Relaxed crystal structures

TiSnO3 (R-3), relaxed in optB86b-vdW:
{"group": "R-3", "cell": {"a": 5.098, "c": 20.563}, "sites": [["Sn", "6c", 0, 0, 0.1072], ["Ti", "6c", 0, 0, 0.3294], ["O", "18f", 0.0011, 0.3579, 0.0522]]}

KInBr3 (R-3), relaxed in optB86b-vdW:
{"group": "R-3", "cell": {"a": 7.457, "c": 22.427}, "sites": [["In", "6c", 0, 0, 0.0611], ["K", "6c", 0, 0, 0.3329], ["Br", "18f", 0.0018, 0.3324, 0.098]]}

NaInBr3 (R-3), relaxed in optB86b-vdW:
{"group": "R-3", "cell": {"a": 7.097, "c": 21.579}, "sites": [["In", "6c", 0, 0, 0.0628], ["Na", "6c", 0, 0, 0.3344], ["Br", "18f", -0.0031, 0.3548, 0.0939]]}

MgInBr3 (R-3), relaxed in optB86b-vdW:
{"group": "R-3", "cell": {"a": 6.983, "c": 22.556}, "sites": [["In", "6c", 0, 0, 0.1464], ["Mg", "6c", 0, 0, 0.3341], ["Br", "18f", -0.0004, 0.3688, 0.0678]]}

LiSnI3 (R-3), relaxed in optB86b-vdW:
{"group": "R-3", "cell": {"a": 7.653, "c": 21.184}, "sites": [["Li", "6c", 0, 0, 0.159], ["Sn", "6c", 0, 0, 0.3424], ["I", "18f", -0.0206, 0.3214, 0.0887]]}

Sn2P2S6 (R-3), relaxed in optB86b-vdW:
{"group": "R-3", "cell": {"a": 6.594, "c": 19.156}, "sites": [["P", "6c", 0, 0, 0.0582], ["Sn", "6c", 0, 0, 0.3101], ["S", "18f", 0.0735, 0.3287, 0.0878]]}

LiGeI3 (R-3), relaxed in optB86b-vdW:
{"group": "R-3", "cell": {"a": 7.415, "c": 20.531}, "sites": [["Li", "6c", 0, 0, 0.1559], ["Ge", "6c", 0, 0, 0.3368], ["I", "18f", -0.0124, 0.3352, 0.0853]]}

GaSnBr3 (R-3), relaxed in optB86b-vdW:
{"group": "R-3", "cell": {"a": 7.573, "c": 20.981}, "sites": [["Ga", "6c", 0, 0, 0.1496], ["Sn", "6c", 0, 0, 0.3398], ["Br", "18f", -0.0188, 0.3487, 0.0823]]}

MgGaI3 (R-3), relaxed in optB86b-vdW:
{"group": "R-3", "cell": {"a": 7.52, "c": 22.057}, "sites": [["Ga", "6c", 0, 0, 0.1534], ["Mg", "6c", 0, 0, 0.3342], ["I", "18f", -0.0008, 0.3583, 0.0755]]}

GaGeCl3 (R-3), relaxed in optB86b-vdW:
{"group": "R-3", "cell": {"a": 7.703, "c": 16.158}, "sites": [["Ga", "6c", 0, 0, 0.1104], ["Ge", "6c", 0, 0, 0.3333], ["Cl", "18f", -0.0675, 0.3544, 0.0886]]}

InSnBr3 (R-3), relaxed in optB86b-vdW:
{"group": "R-3", "cell": {"a": 8.316, "c": 17.221}, "sites": [["In", "6c", 0, 0, 0.1044], ["Sn", "6c", 0, 0, 0.3457], ["Br", "18f", -0.0543, 0.3603, 0.0905]]}

InGeBr3 (R-3), relaxed in optB86b-vdW:
{"group": "R-3", "cell": {"a": 7.931, "c": 18.186}, "sites": [["In", "6c", 0, 0, 0.1046], ["Ge", "6c", 0, 0, 0.3228], ["Br", "18f", -0.0407, 0.3878, 0.0923]]}

InSnI3 (R-3), relaxed in r2SCAN+rVV10:
{"group": "R-3", "cell": {"a": 7.928, "c": 23.91}, "sites": [["In", "6c", 0, 0, 0.1574], ["Sn", "6c", 0, 0, 0.3353], ["I", "18f", -0.0008, 0.3512, 0.0781]]}

InSnCl3 (R-3), relaxed in r2SCAN+rVV10:
{"group": "R-3", "cell": {"a": 8.143, "c": 15.838}, "sites": [["In", "6c", 0, 0, 0.1072], ["Sn", "6c", 0, 0, 0.3551], ["Cl", "18f", -0.0826, 0.3353, 0.081]]}

InSnCl3 (R-3), relaxed in optB86b-vdW:
{"group": "R-3", "cell": {"a": 8.047, "c": 16.273}, "sites": [["In", "6c", 0, 0, 0.1068], ["Sn", "6c", 0, 0, 0.3516], ["Cl", "18f", -0.0704, 0.3479, 0.0847]]}
